Relaxed structures from a DFT study of gaseous Ge2; name: digermanium

They can include metastable forms and fragments. An ion may have rearranged or come apart. Learned potentials proposed many of the starting structures.

The neutral form of the molecule with SMILES [Ge]=[Ge] (2 Ge atoms, triplet), relaxed in ωB97X-D3(BJ):
2
pbc="F F F"
Ge 1.166 0.005 0.003
Ge -1.166 -0.005 -0.003

The cation of the molecule with SMILES [Ge]=[Ge] (2 Ge atoms, charge +1, quartet), relaxed in ωB97X-D3(BJ):
2
pbc="F F F"
Ge 1.181 -0.022 -0.005
Ge -1.181 0.022 0.005

The anion of the molecule with SMILES [Ge]=[Ge] (2 Ge atoms, charge -1, doublet), relaxed in ωB97X-D3(BJ):
2
pbc="F F F"
Ge 1.125 0.018 -0.001
Ge -1.125 -0.018 0.001
